Relaxed structures from a DFT study of the (301)[010] symmetric tilt grain boundary in rutile TiO2

They can include metastable forms and reference structures, such as a clean host or a free molecule. Learned potentials proposed many of the starting structures, and made any amorphous part.

One form of the boundary (92 O and 46 Ti atoms), relaxed in r2SCAN:
138
Lattice="4.5963 0 0 0 9.9805 0 0 -2.6249 31.5588" pbc="T T T"
Ti 2.284 1.312 0.641
O 3.209 3.028 0.574
Ti 0.014 6.303 0.641
O 3.686 8.018 0.574
O 0.908 4.58 0.783
O 1.39 9.57 0.783
O 3.686 0.657 1.944
O 3.209 5.647 1.944
O 1.384 2.212 2.148
Ti 2.308 3.928 2.086
O 0.914 7.202 2.148
Ti 4.586 8.918 2.086
O 3.675 3.265 3.316
O 3.219 8.255 3.316
Ti 0.002 1.575 3.361
Ti 2.296 6.565 3.361
O 0.922 -0.159 3.492
O 1.376 4.831 3.492
O 3.243 0.869 4.688
O 3.652 5.859 4.688
Ti 0.03 4.202 4.823
Ti 2.268 9.192 4.823
O 0.946 2.466 4.854
O 1.352 7.456 4.854
Ti 2.337 1.9 6.052
O 3.283 3.517 6.085
Ti 4.558 6.891 6.052
O 3.612 8.508 6.085
O 1.289 0.083 6.194
O 1.009 5.074 6.194
Ti 0.036 -0.432 7.56
O 3.46 1.011 7.555
O 1.427 2.627 7.552
Ti 2.262 4.558 7.56
O 3.435 6.001 7.555
O 0.871 7.617 7.552
O 1.288 0.082 8.907
O 1.01 5.072 8.907
Ti 2.357 1.899 9.031
O 3.285 3.519 9.015
Ti 4.537 6.889 9.031
O 3.61 8.509 9.015
O 0.947 2.461 10.247
O 1.351 7.451 10.247
Ti 2.249 -0.789 10.302
Ti 0.049 4.201 10.302
O 3.243 0.867 10.418
O 3.652 5.857 10.418
O 0.92 -0.161 11.607
O 1.378 4.829 11.607
Ti 0.002 1.569 11.712
Ti 2.297 6.559 11.712
O 3.68 3.263 11.784
O 3.214 8.253 11.784
Ti 4.569 -1.061 13.047
O 1.386 2.207 12.952
Ti 2.326 3.929 13.047
O 0.912 7.197 12.952
O 3.684 0.656 13.16
O 3.21 5.646 13.16
O 1.39 -0.413 14.312
O 0.908 4.578 14.312
Ti 2.271 1.307 14.421
Ti 0.027 6.297 14.421
O 3.205 3.026 14.525
O 3.689 8.016 14.525
O 0.905 1.956 15.671
O 1.393 6.946 15.671
Ti 2.298 -1.312 15.779
Ti 0 3.678 15.779
O 3.203 0.409 15.888
O 3.691 5.4 15.888
O 0.907 -0.661 17.033
O 1.391 4.33 17.033
Ti 4.569 1.058 17.137
Ti 2.325 6.049 17.137
O 3.688 2.778 17.247
O 3.206 7.768 17.247
O 1.386 1.709 18.399
O 0.912 6.7 18.399
Ti 2.271 3.426 18.512
Ti 0.027 8.417 18.512
O 3.684 0.158 18.607
O 3.21 5.148 18.607
O 1.382 -0.897 19.774
Ti 2.3 0.796 19.847
O 0.916 4.093 19.774
Ti 4.595 5.787 19.847
O 3.218 2.527 19.952
O 3.676 7.517 19.952
O 0.945 1.498 21.141
O 1.354 6.488 21.141
O 3.245 -0.096 21.312
Ti 4.547 3.154 21.257
O 3.649 4.894 21.312
Ti 2.347 8.144 21.257
O 0.986 -1.153 22.544
Ti 0.059 0.466 22.528
O 1.312 3.837 22.544
Ti 2.239 5.457 22.528
O 3.586 2.283 22.652
O 3.309 7.274 22.652
O 3.725 -0.262 24.007
O 1.161 1.354 24.004
Ti 2.334 2.798 23.998
O 3.169 4.728 24.007
O 1.137 6.345 24.004
Ti 4.561 7.788 23.998
O 3.588 2.282 25.364
O 3.307 7.272 25.364
O 0.984 -1.152 25.474
Ti 0.039 0.465 25.507
O 1.314 3.838 25.474
Ti 2.26 5.455 25.507
Ti 2.329 -1.837 26.735
O 3.244 -0.1 26.705
Ti 4.566 3.153 26.735
O 3.65 4.89 26.705
O 0.944 1.496 26.871
O 1.354 6.486 26.871
O 3.22 2.524 28.067
O 3.674 7.515 28.067
O 1.377 -0.9 28.242
Ti 2.3 0.79 28.198
O 0.921 4.091 28.242
Ti 4.594 5.781 28.198
O 3.682 0.154 29.411
O 3.213 5.144 29.411
Ti 0.01 -1.562 29.473
Ti 2.288 3.428 29.473
O 1.388 1.708 29.615
O 0.911 6.699 29.615
O 3.206 -2.214 30.775
O 3.688 2.776 30.775
Ti 4.583 1.053 30.918
Ti 2.312 6.043 30.918
O 0.911 -0.662 30.985
O 1.387 4.328 30.985

One form of the boundary (96 O and 48 Ti atoms), relaxed in r2SCAN:
144
Lattice="4.5963 0 0 0 9.9805 0 -0.0032 4.7398 32.9624" pbc="T T T"
O 1.386 3.024 0.584
Ti 4.581 6.33 0.639
O 0.91 8.022 0.578
Ti 2.285 1.285 0.768
O 3.686 4.58 0.789
O 3.211 9.574 0.784
O 1.382 5.636 1.93
O 0.909 0.655 1.963
Ti 2.333 3.945 2.044
Ti 0.005 8.928 1.999
O 3.214 2.205 2.146
O 3.678 7.205 2.13
O 0.931 3.23 3.329
Ti 2.261 6.611 3.343
O 1.367 8.275 3.312
Ti 4.566 1.531 3.524
O 3.219 4.832 3.493
O 3.653 9.816 3.509
O 1.331 0.88 4.744
Ti 0.025 4.194 4.681
O 0.941 5.876 4.652
O 3.227 7.447 4.824
Ti 2.309 9.266 4.795
O 3.588 2.463 4.855
Ti 4.514 6.816 6.023
O 0.984 8.404 6.073
O 1.152 3.44 6.188
O 3.711 5.049 6.185
O 3.285 10.051 6.219
Ti 2.306 2.005 6.324
Ti 0.052 9.434 7.39
O 3.494 7.602 7.515
O 1.059 10.98 7.524
O 3.495 2.613 7.605
O 1.058 5.989 7.597
Ti 0.049 4.444 7.73
Ti 2.308 6.994 8.796
O 3.282 5.062 8.9
O 1.152 8.43 8.931
O 3.711 10.04 8.933
O 0.981 3.415 9.047
Ti 4.514 1.826 9.096
O 3.225 2.456 10.294
Ti 2.303 4.28 10.327
O 3.587 7.453 10.264
O 1.33 5.872 10.379
Ti 0.024 9.179 10.434
O 0.939 10.865 10.467
O 3.653 4.826 11.61
Ti 4.566 6.523 11.607
O 3.216 9.821 11.625
O 1.366 3.284 11.809
O 0.929 8.221 11.791
Ti 2.259 11.605 11.769
O 3.677 2.212 12.986
O 3.208 7.195 12.974
Ti 0.001 3.952 13.125
Ti 2.344 8.927 13.071
O 0.902 5.648 13.162
O 1.379 10.626 13.189
O 3.2 4.581 14.329
O 3.685 9.567 14.33
Ti 2.276 6.3 14.387
Ti 4.584 11.3 14.446
O 0.903 3.03 14.544
O 1.386 8.017 14.54
O 3.688 6.949 15.694
O 3.203 11.937 15.693
Ti 0.011 8.639 15.791
Ti 2.289 3.719 15.851
O 1.387 5.399 15.908
O 0.905 10.39 15.912
O 3.688 4.331 17.051
O 3.206 9.321 17.054
Ti 2.304 11.001 17.111
Ti 4.582 6.081 17.172
O 1.39 2.783 17.269
O 0.905 7.771 17.268
O 3.207 6.703 18.422
O 3.69 11.691 18.418
Ti 0.009 3.421 18.516
O 0.908 5.153 18.632
Ti 2.317 8.42 18.575
O 1.393 10.139 18.634
O 3.215 4.094 19.773
O 3.691 9.073 19.801
Ti 4.592 10.768 19.837
Ti 2.249 5.793 19.892
O 1.385 7.526 19.988
O 0.916 12.509 19.976
Ti 2.334 3.116 21.194
O 3.665 6.499 21.171
O 3.227 11.436 21.153
O 1.377 4.9 21.338
Ti 0.027 8.197 21.355
O 0.94 9.895 21.352
O 3.654 3.855 22.495
Ti 4.569 5.541 22.528
O 3.263 8.849 22.584
Ti 2.29 10.44 22.635
O 1.006 7.268 22.698
O 1.369 12.265 22.668
O 3.612 11.306 23.915
Ti 0.079 12.894 23.866
O 0.882 4.681 24.029
O 3.442 6.29 24.031
O 1.311 9.658 24.062
Ti 2.285 7.726 24.166
Ti 4.545 10.276 25.232
O 3.534 3.74 25.439
O 1.099 7.118 25.448
O 3.535 8.732 25.365
O 1.098 12.107 25.358
Ti 4.542 5.287 25.573
Ti 2.288 12.715 26.638
O 1.308 4.669 26.743
O 0.882 9.671 26.778
O 3.441 11.281 26.774
O 3.61 6.317 26.889
Ti 0.079 7.905 26.939
O 1.366 7.274 28.138
O 1.005 12.257 28.107
Ti 2.285 5.454 28.167
O 3.262 13.84 28.219
O 3.652 8.844 28.311
Ti 4.568 10.527 28.282
Ti 0.027 13.189 29.439
O 0.94 4.904 29.454
O 1.375 9.888 29.47
Ti 2.333 8.109 29.62
O 3.662 11.491 29.633
O 3.226 6.446 29.651
O 0.915 7.515 30.833
O 1.379 12.515 30.817
Ti 2.26 10.776 30.918
Ti 4.588 5.792 30.964
O 3.211 9.085 31.032
O 3.684 14.065 30.999
O 1.382 5.146 32.178
O 0.907 10.14 32.173
Ti 2.308 13.435 32.195
Ti 0.012 8.39 32.324
O 3.684 6.699 32.385
O 3.207 11.697 32.378

One form of the boundary (88 O and 44 Ti atoms), relaxed in r2SCAN:
132
Lattice="4.5963 0 0 0 9.9805 0 0 0 30.3974" pbc="T T T"
O 1.386 3.023 0.574
O 0.915 8.021 0.584
Ti 2.321 1.286 0.721
Ti 0.013 6.322 0.651
O 3.68 4.582 0.776
O 3.211 9.572 0.787
O 1.374 5.643 1.943
O 0.913 0.655 1.959
Ti 2.291 3.926 2.018
O 3.222 2.209 2.133
O 3.684 7.207 2.147
Ti 4.594 8.927 2.061
O 0.95 3.231 3.311
O 1.382 8.274 3.333
Ti 2.279 6.622 3.363
Ti 4.581 1.507 3.459
O 3.232 4.842 3.461
O 3.675 9.815 3.513
Ti 0.004 4.267 4.613
O 1.342 0.865 4.742
O 0.966 5.884 4.67
O 3.58 2.468 4.815
O 3.218 7.439 4.88
Ti 2.314 9.151 4.924
Ti 2.28 1.939 6.076
O 1.105 3.38 6.141
O 0.987 8.48 6.14
O 3.324 0.089 6.226
O 3.695 4.999 6.155
Ti 4.594 6.822 6.152
O 1.189 0.989 7.599
O 3.308 2.603 7.599
Ti 4.58 4.128 7.599
O 0.921 5.924 7.599
O 3.683 7.654 7.599
Ti 4.59 9.565 7.599
O 3.324 0.089 8.972
O 3.695 4.999 9.044
Ti 4.594 6.822 9.046
Ti 2.28 1.939 9.123
O 1.105 3.38 9.057
O 0.987 8.48 9.059
O 3.218 7.439 10.319
Ti 2.314 9.151 10.274
O 3.58 2.468 10.384
O 1.342 0.865 10.457
O 0.966 5.884 10.529
Ti 0.004 4.267 10.585
Ti 4.581 1.507 11.739
O 3.232 4.842 11.738
O 3.675 9.815 11.686
Ti 2.279 6.622 11.836
O 0.95 3.231 11.887
O 1.382 8.274 11.865
O 3.222 2.209 13.066
O 3.684 7.207 13.052
Ti 4.594 8.927 13.138
O 0.913 0.655 13.239
Ti 2.291 3.926 13.181
O 1.374 5.643 13.256
O 3.68 4.582 14.423
O 3.211 9.572 14.412
Ti 2.321 1.286 14.478
Ti 0.013 6.322 14.547
O 1.386 3.023 14.625
O 0.915 8.021 14.615
O 3.681 1.96 15.783
O 3.211 6.957 15.773
Ti 4.584 3.658 15.85
Ti 2.276 8.694 15.92
O 1.385 0.409 15.985
O 0.916 5.399 15.975
O 3.223 4.337 17.141
Ti 2.305 6.055 17.216
O 3.683 9.325 17.158
Ti 0.002 1.053 17.26
O 0.912 2.773 17.346
O 1.374 7.771 17.332
O 3.215 1.707 18.532
O 3.647 6.749 18.51
Ti 2.317 3.359 18.561
O 0.921 0.166 18.712
O 1.364 5.138 18.659
Ti 0.016 8.474 18.658
Ti 4.592 5.713 19.812
O 3.63 4.096 19.868
O 3.255 9.115 19.94
O 1.017 7.512 20.013
Ti 2.282 0.83 20.123
O 1.378 2.542 20.079
O 3.609 1.5 21.338
O 3.491 6.6 21.34
Ti 2.317 8.041 21.274
Ti 0.002 3.158 21.351
O 0.901 4.982 21.353
O 1.272 9.892 21.425
Ti 0.007 0.416 22.798
O 0.914 2.327 22.798
O 3.676 4.057 22.798
Ti 0.017 5.852 22.798
O 1.288 7.378 22.798
O 3.408 8.991 22.798
Ti 0.002 3.158 24.245
O 0.901 4.982 24.243
O 1.272 9.892 24.171
O 3.609 1.5 24.258
O 3.491 6.6 24.256
Ti 2.317 8.041 24.322
Ti 2.282 0.83 25.473
O 1.378 2.542 25.518
O 1.017 7.512 25.583
O 3.63 4.096 25.728
O 3.255 9.115 25.656
Ti 4.592 5.713 25.784
O 0.921 0.166 26.884
O 1.364 5.138 26.937
Ti 0.016 8.474 26.938
Ti 2.317 3.359 27.035
O 3.215 1.707 27.064
O 3.647 6.749 27.086
Ti 0.002 1.053 28.336
O 0.912 2.773 28.25
O 1.374 7.771 28.265
Ti 2.305 6.055 28.38
O 3.683 9.325 28.438
O 3.223 4.337 28.455
O 1.385 0.409 29.611
O 0.916 5.399 29.621
Ti 4.584 3.658 29.746
Ti 2.276 8.694 29.676
O 3.681 1.96 29.813
O 3.211 6.957 29.823
